Relaxed structures from a DFT study of WOI adsorbed on Si-terminated tetragonal WSi2(112)

They can include metastable forms and reference structures, such as a clean host or a free molecule. Learned potentials proposed many of the starting structures, and made any amorphous part.

A slab (IOSi60W25), relaxed in rev-vdW-DF2 with the first 48 atoms held:
87
Lattice="12.8777 0 0 -3.2607 9.6582 0 0 0 25" pbc="T T F"
Si 3.079 3.092 6
Si 9.518 3.092 6
Si -0.154 6.311 6
Si 6.285 6.311 6
Si 3.051 9.531 6
Si 9.49 9.531 6
Si 5.51 2.3 6.67
Si 11.949 2.3 6.67
Si 2.276 5.519 6.67
Si 8.715 5.519 6.67
Si -0.957 8.739 6.67
Si 5.482 8.739 6.67
W 1.479 1.485 7.322
W 7.918 1.485 7.322
W 4.685 4.705 7.322
W 11.124 4.705 7.322
W 1.451 7.924 7.322
W 7.89 7.924 7.322
Si 3.887 0.671 7.973
Si 10.326 0.671 7.973
Si 0.654 3.89 7.973
Si 7.093 3.89 7.973
Si 3.86 7.109 7.973
Si 10.299 7.109 7.973
Si 3.085 3.098 8.643
Si 9.524 3.098 8.643
Si -0.148 6.317 8.643
Si 6.29 6.317 8.643
Si 3.057 9.537 8.643
Si 9.496 9.537 8.643
W 5.493 2.283 9.294
W 11.932 2.283 9.294
W 2.26 5.503 9.294
W 8.699 5.503 9.294
W -0.973 8.722 9.294
W 5.465 8.722 9.294
Si 1.462 1.468 9.946
Si 7.901 1.468 9.946
Si 4.668 4.688 9.946
Si 11.107 4.688 9.946
Si 1.435 7.907 9.946
Si 7.874 7.907 9.946
Si 3.893 0.676 10.616
Si 10.332 0.676 10.616
Si 0.66 3.896 10.616
Si 7.099 3.896 10.616
Si 3.866 7.115 10.616
Si 10.304 7.115 10.616
W 3.076 3.113 11.303
W 9.511 3.087 11.273
W -0.158 6.306 11.252
W 6.291 6.299 11.264
W 3.044 9.522 11.32
W 9.497 9.525 11.292
Si 5.495 2.299 11.877
Si 11.939 2.293 11.873
Si 2.255 5.523 11.876
Si 8.705 5.526 11.873
Si -0.957 8.729 11.884
Si 5.485 8.719 11.881
Si 1.436 7.888 12.597
Si 1.473 1.45 12.736
Si 7.918 1.469 12.708
Si 4.685 4.689 12.748
Si 11.104 4.653 12.726
Si 7.871 7.886 12.81
W 3.913 0.69 13.162
W 10.349 0.698 13.184
W 0.674 3.911 13.172
W 7.12 3.924 13.186
W 3.872 7.126 13.179
W 10.352 7.132 13.194
Si 3.081 2.996 13.929
Si 9.521 3.027 13.894
Si -0.173 6.233 13.881
Si 6.278 6.291 13.889
Si 9.495 9.493 13.903
Si 3.019 9.477 14.032
Si -0.711 2.217 14.37
Si 5.708 2.232 14.352
Si 2.546 5.318 14.435
Si 8.979 5.396 14.364
Si -0.784 8.653 14.415
Si 5.55 8.76 14.373
W 1.505 7.819 15.174
O 2.113 6.107 15.863
I 1.525 9.361 17.351

A slab (IOSi60W25), relaxed in rev-vdW-DF2 with the first 48 atoms held:
87
Lattice="12.8777 0 0 -3.2607 9.6582 0 0 0 25" pbc="T T F"
Si 3.079 3.092 6
Si 9.518 3.092 6
Si -0.154 6.311 6
Si 6.285 6.311 6
Si 3.051 9.531 6
Si 9.49 9.531 6
Si 5.51 2.3 6.67
Si 11.949 2.3 6.67
Si 2.276 5.519 6.67
Si 8.715 5.519 6.67
Si -0.957 8.739 6.67
Si 5.482 8.739 6.67
W 1.479 1.485 7.322
W 7.918 1.485 7.322
W 4.685 4.705 7.322
W 11.124 4.705 7.322
W 1.451 7.924 7.322
W 7.89 7.924 7.322
Si 3.887 0.671 7.973
Si 10.326 0.671 7.973
Si 0.654 3.89 7.973
Si 7.093 3.89 7.973
Si 3.86 7.109 7.973
Si 10.299 7.109 7.973
Si 3.085 3.098 8.643
Si 9.524 3.098 8.643
Si -0.148 6.317 8.643
Si 6.29 6.317 8.643
Si 3.057 9.537 8.643
Si 9.496 9.537 8.643
W 5.493 2.283 9.294
W 11.932 2.283 9.294
W 2.26 5.503 9.294
W 8.699 5.503 9.294
W -0.973 8.722 9.294
W 5.465 8.722 9.294
Si 1.462 1.468 9.946
Si 7.901 1.468 9.946
Si 4.668 4.688 9.946
Si 11.107 4.688 9.946
Si 1.435 7.907 9.946
Si 7.874 7.907 9.946
Si 3.893 0.676 10.616
Si 10.332 0.676 10.616
Si 0.66 3.896 10.616
Si 7.099 3.896 10.616
Si 3.866 7.115 10.616
Si 10.304 7.115 10.616
W 3.075 3.086 11.249
W 9.525 3.087 11.27
W -0.148 6.319 11.309
W 6.274 6.304 11.322
W 3.04 9.542 11.283
W 9.483 9.526 11.276
Si 5.509 2.297 11.884
Si 11.941 2.292 11.873
Si 2.279 5.498 11.874
Si 8.711 5.505 11.876
Si -0.957 8.732 11.878
Si 5.462 8.743 11.881
Si 4.649 4.687 12.596
Si 1.428 1.469 12.719
Si 7.875 7.92 12.71
Si 7.888 1.475 12.779
Si 11.085 4.683 12.761
Si 1.434 7.932 12.766
W 3.915 0.717 13.194
W 10.349 0.705 13.186
W 0.68 3.904 13.169
W 7.117 3.917 13.159
W 3.878 7.116 13.18
W 10.318 7.144 13.19
Si 3.01 3.067 13.877
Si 9.467 3.099 13.897
Si -0.24 6.312 13.924
Si 3.058 9.523 13.899
Si 9.424 9.535 13.898
Si 6.243 6.274 14.034
Si 5.444 2.449 14.413
Si 11.893 2.49 14.374
Si 8.691 5.654 14.365
Si 2.08 5.774 14.433
Si 5.56 8.758 14.371
Si -1.085 9.024 14.369
W 4.59 4.747 15.169
O 2.872 5.341 15.858
I 6.112 4.759 17.36

A slab (IOSi60W25), relaxed in rev-vdW-DF2 with the first 48 atoms held:
87
Lattice="12.8777 0 0 -3.2607 9.6582 0 0 0 25" pbc="T T F"
Si 3.079 3.092 6
Si 9.518 3.092 6
Si -0.154 6.311 6
Si 6.285 6.311 6
Si 3.051 9.531 6
Si 9.49 9.531 6
Si 5.51 2.3 6.67
Si 11.949 2.3 6.67
Si 2.276 5.519 6.67
Si 8.715 5.519 6.67
Si -0.957 8.739 6.67
Si 5.482 8.739 6.67
W 1.479 1.485 7.322
W 7.918 1.485 7.322
W 4.685 4.705 7.322
W 11.124 4.705 7.322
W 1.451 7.924 7.322
W 7.89 7.924 7.322
Si 3.887 0.671 7.973
Si 10.326 0.671 7.973
Si 0.654 3.89 7.973
Si 7.093 3.89 7.973
Si 3.86 7.109 7.973
Si 10.299 7.109 7.973
Si 3.085 3.098 8.643
Si 9.524 3.098 8.643
Si -0.148 6.317 8.643
Si 6.29 6.317 8.643
Si 3.057 9.537 8.643
Si 9.496 9.537 8.643
W 5.493 2.283 9.294
W 11.932 2.283 9.294
W 2.26 5.503 9.294
W 8.699 5.503 9.294
W -0.973 8.722 9.294
W 5.465 8.722 9.294
Si 1.462 1.468 9.946
Si 7.901 1.468 9.946
Si 4.668 4.688 9.946
Si 11.107 4.688 9.946
Si 1.435 7.907 9.946
Si 7.874 7.907 9.946
Si 3.893 0.676 10.616
Si 10.332 0.676 10.616
Si 0.66 3.896 10.616
Si 7.099 3.896 10.616
Si 3.866 7.115 10.616
Si 10.304 7.115 10.616
W -0.158 6.305 11.249
W 3.068 3.103 11.284
W 9.51 3.087 11.276
W 6.292 6.307 11.269
W 3.041 9.524 11.322
W 9.497 9.538 11.309
Si 5.49 2.304 11.881
Si 11.948 2.293 11.879
Si 2.275 5.517 11.885
Si 8.708 5.511 11.873
Si -0.954 8.717 11.873
Si 5.478 8.725 11.876
Si 1.416 7.906 12.596
Si 7.902 1.481 12.711
Si 11.072 4.687 12.721
Si 1.461 1.493 12.766
Si 4.655 4.694 12.776
Si 7.851 7.902 12.76
W 3.905 0.677 13.18
W 10.346 0.705 13.189
W 0.682 3.936 13.194
W 7.115 3.925 13.186
W 3.884 7.136 13.158
W 10.325 7.123 13.169
Si 3.085 3.084 13.899
Si 9.45 3.096 13.898
Si -0.223 6.286 13.877
Si 6.232 6.318 13.898
Si 9.403 9.531 13.923
Si 3.008 9.494 14.034
Si 5.583 2.323 14.372
Si 11.818 2.586 14.369
Si 2.211 5.669 14.413
Si 8.656 5.713 14.374
Si 5.454 8.878 14.365
Si -1.155 8.994 14.433
W 1.356 7.966 15.17
O -0.362 8.561 15.858
I 2.881 7.976 17.359

A slab (IOSi60W25), relaxed in rev-vdW-DF2 with the first 48 atoms held:
87
Lattice="12.8777 0 0 -3.2607 9.6582 0 0 0 25" pbc="T T F"
Si 3.079 3.092 6
Si 9.518 3.092 6
Si -0.154 6.311 6
Si 6.285 6.311 6
Si 3.051 9.531 6
Si 9.49 9.531 6
Si 5.51 2.3 6.67
Si 11.949 2.3 6.67
Si 2.276 5.519 6.67
Si 8.715 5.519 6.67
Si -0.957 8.739 6.67
Si 5.482 8.739 6.67
W 1.479 1.485 7.322
W 7.918 1.485 7.322
W 4.685 4.705 7.322
W 11.124 4.705 7.322
W 1.451 7.924 7.322
W 7.89 7.924 7.322
Si 3.887 0.671 7.973
Si 10.326 0.671 7.973
Si 0.654 3.89 7.973
Si 7.093 3.89 7.973
Si 3.86 7.109 7.973
Si 10.299 7.109 7.973
Si 3.085 3.098 8.643
Si 9.524 3.098 8.643
Si -0.148 6.317 8.643
Si 6.29 6.317 8.643
Si 3.057 9.537 8.643
Si 9.496 9.537 8.643
W 5.493 2.283 9.294
W 11.932 2.283 9.294
W 2.26 5.503 9.294
W 8.699 5.503 9.294
W -0.973 8.722 9.294
W 5.465 8.722 9.294
Si 1.462 1.468 9.946
Si 7.901 1.468 9.946
Si 4.668 4.688 9.946
Si 11.107 4.688 9.946
Si 1.435 7.907 9.946
Si 7.874 7.907 9.946
Si 3.893 0.676 10.616
Si 10.332 0.676 10.616
Si 0.66 3.896 10.616
Si 7.099 3.896 10.616
Si 3.866 7.115 10.616
Si 10.304 7.115 10.616
W 3.067 3.09 11.263
W 9.527 3.088 11.27
W -0.149 6.314 11.289
W 6.269 6.304 11.318
W 3.046 9.542 11.265
W 9.489 9.529 11.282
Si 5.505 2.289 11.868
Si 11.945 2.295 11.884
Si 2.261 5.519 11.918
Si 8.711 5.525 11.886
Si -0.951 8.729 11.877
Si 5.5 8.726 11.907
Si 1.442 1.478 12.744
Si 7.908 1.496 12.656
Si 4.652 4.685 12.716
Si 11.099 4.682 12.743
Si 1.419 7.91 12.76
Si 7.829 7.885 12.853
W 7.145 3.883 13.14
W 3.925 0.714 13.195
W 10.341 0.699 13.213
W 0.682 3.923 13.194
W 10.344 7.137 13.182
W 3.883 7.16 13.15
Si 3.014 3.13 13.872
Si 9.475 3.075 13.895
Si -0.189 6.31 13.906
Si 9.424 9.516 13.896
Si 2.981 9.572 13.852
Si 6.37 6.163 14.054
Si 11.911 2.448 14.371
Si 5.36 2.63 14.379
Si 8.8 5.554 14.393
Si -1.075 8.987 14.368
Si 2.144 5.826 14.574
Si 5.217 9.154 14.557
W 4.427 6.685 15.521
O 4.956 8.384 16.116
I 4.722 4.394 16.998
